Relaxed crystal structures

BaSr2Sn3O9 (C2), relaxed in HSE06:
{"group": "C2", "cell": {"a": 9.953, "b": 5.78, "c": 14.062, "beta": 90.26}, "sites": [["Ba", "4c", 0.1668, 0, 0.3328], ["Sr", "2a", 0, 0.4981, 0], ["Sr", "2b", 0, 0.5076, 0.5], ["Sr", "4c", 0.1669, 0.0096, 0.8352], ["Sn", "4c", 0.0005, 0.5021, 0.7522], ["Sn", "4c", 0.1664, 0.0027, 0.082], ["Sn", "4c", 0.1665, 0.0012, 0.584], ["O", "2a", 0, 0.9343, 0], ["O", "2b", 0, 0.0622, 0.5], ["O", "4c", 0.0562, 0.2446, 0.1554], ["O", "4c", 0.0661, 0.7458, 0.6566], ["O", "4c", 0.0997, 0.2464, 0.6784], ["O", "4c", 0.108, 0.7393, 0.1711], ["O", "4c", 0.1666, 0.4583, 0.332], ["O", "4c", 0.1664, 0.5699, 0.8356], ["O", "4c", 0.2213, 0.2621, 0.9903], ["O", "4c", 0.2287, 0.7421, 0.4935]]}

Ca2TiSnO6 (P21/c), relaxed in HSE06:
{"group": "P2_1/c", "cell": {"a": 7.774, "b": 5.427, "c": 5.549, "beta": 89.69}, "sites": [["Ca", "4e", 0.2372, 0.9895, 0.0458], ["Ti", "2c", 0, 0.5, 0], ["Sn", "2d", 0.5, 0.5, 0], ["O", "4e", 0.2413, 0.0863, 0.4738], ["O", "4e", 0.0406, 0.7149, 0.2845], ["O", "4e", 0.4475, 0.6925, 0.3049]]}

SrCaTi2O6 (Amm2), relaxed in HSE06:
{"group": "Amm2", "cell": {"a": 3.851, "b": 7.618, "c": 8.013}, "sites": [["Ca", "2a", 0, 0, 0], ["Ti", "4e", 0.5, 0.2418, 0.2809], ["Sr", "2a", 0, 0, 0.5429], ["O", "2b", 0.5, 0, 0.3454], ["O", "2b", 0.5, 0, 0.7737], ["O", "4d", 0, 0.254, 0.3094], ["O", "4e", 0.5, 0.2084, 0.0588]]}
